Relaxed crystal structures

Rb2PtBr4 (P4/mmm), relaxed in rev-vdW-DF2:
{"group": "P4/mmm", "cell": {"a": 7.463, "c": 4.553}, "sites": [["Pt", "1a", 0, 0, 0], ["Rb", "2e", 0, 0.5, 0.5], ["Br", "4j", 0.2338, 0.2338, 0]]}

Tl2PtBr4 (P4/mmm), relaxed in rev-vdW-DF2:
{"group": "P4/mmm", "cell": {"a": 7.372, "c": 4.37}, "sites": [["Pt", "1a", 0, 0, 0], ["Tl", "2e", 0, 0.5, 0.5], ["Br", "4j", 0.236, 0.236, 0]]}

K2PtBr6 (Fm-3m), relaxed in rev-vdW-DF2:
{"group": "Fm-3m", "cell": {"a": 10.269}, "sites": [["Pt", "4a", 0, 0, 0], ["K", "8c", 0.25, 0.25, 0.25], ["Br", "24e", 0.2428, 0, 0]]}

PtBr2 (Pnnm), relaxed in rev-vdW-DF2:
{"group": "Pnnm", "cell": {"a": 3.931, "b": 11.199, "c": 3.633}, "sites": [["Pt", "2b", 0, 0, 0.5], ["Br", "4g", 0.1556, 0.1373, 0]]}

BaPtBr4 (I4/mcm), relaxed in rev-vdW-DF2:
{"group": "I4/mcm", "cell": {"a": 7.647, "c": 13.299}, "sites": [["Ba", "4a", 0, 0, 0.25], ["Pt", "4d", 0, 0.5, 0], ["Br", "16l", 0.1647, 0.6647, 0.1275]]}

Na2PtBr4 (P4/mmm), relaxed in rev-vdW-DF2:
{"group": "P4/mmm", "cell": {"a": 7.121, "c": 3.876}, "sites": [["Pt", "1a", 0, 0, 0], ["Na", "2e", 0, 0.5, 0.5], ["Br", "4j", 0.2438, 0.2438, 0]]}

Na2PtBr4 (I4/m), relaxed in rev-vdW-DF2:
{"group": "I4/m", "cell": {"a": 7.125, "c": 7.874}, "sites": [["Pt", "2a", 0, 0, 0], ["Na", "4d", 0, 0.5, 0.25], ["Br", "8h", 0.2112, 0.2728, 0]]}

Tl2PtBr4 (I4/mmm), relaxed in rev-vdW-DF2:
{"group": "I4/mmm", "cell": {"a": 7.365, "c": 8.764}, "sites": [["Pt", "2a", 0, 0, 0], ["Tl", "4d", 0, 0.5, 0.25], ["Br", "8h", 0.2361, 0.2361, 0]]}

Tl2PtBr4 (Cmmm), relaxed in rev-vdW-DF2:
{"group": "Cmmm", "cell": {"a": 7.721, "b": 8.327, "c": 7.21}, "sites": [["Pt", "2a", 0, 0, 0], ["Tl", "4j", 0, 0.2438, 0.5], ["Br", "8o", 0.2272, 0, 0.2381]]}

Tl2PtBr4 (I4/m), relaxed in rev-vdW-DF2:
{"group": "I4/m", "cell": {"a": 7.153, "c": 9.637}, "sites": [["Pt", "2a", 0, 0, 0], ["Tl", "4e", 0, 0, 0.3048], ["Br", "8h", 0.1686, 0.3022, 0]]}
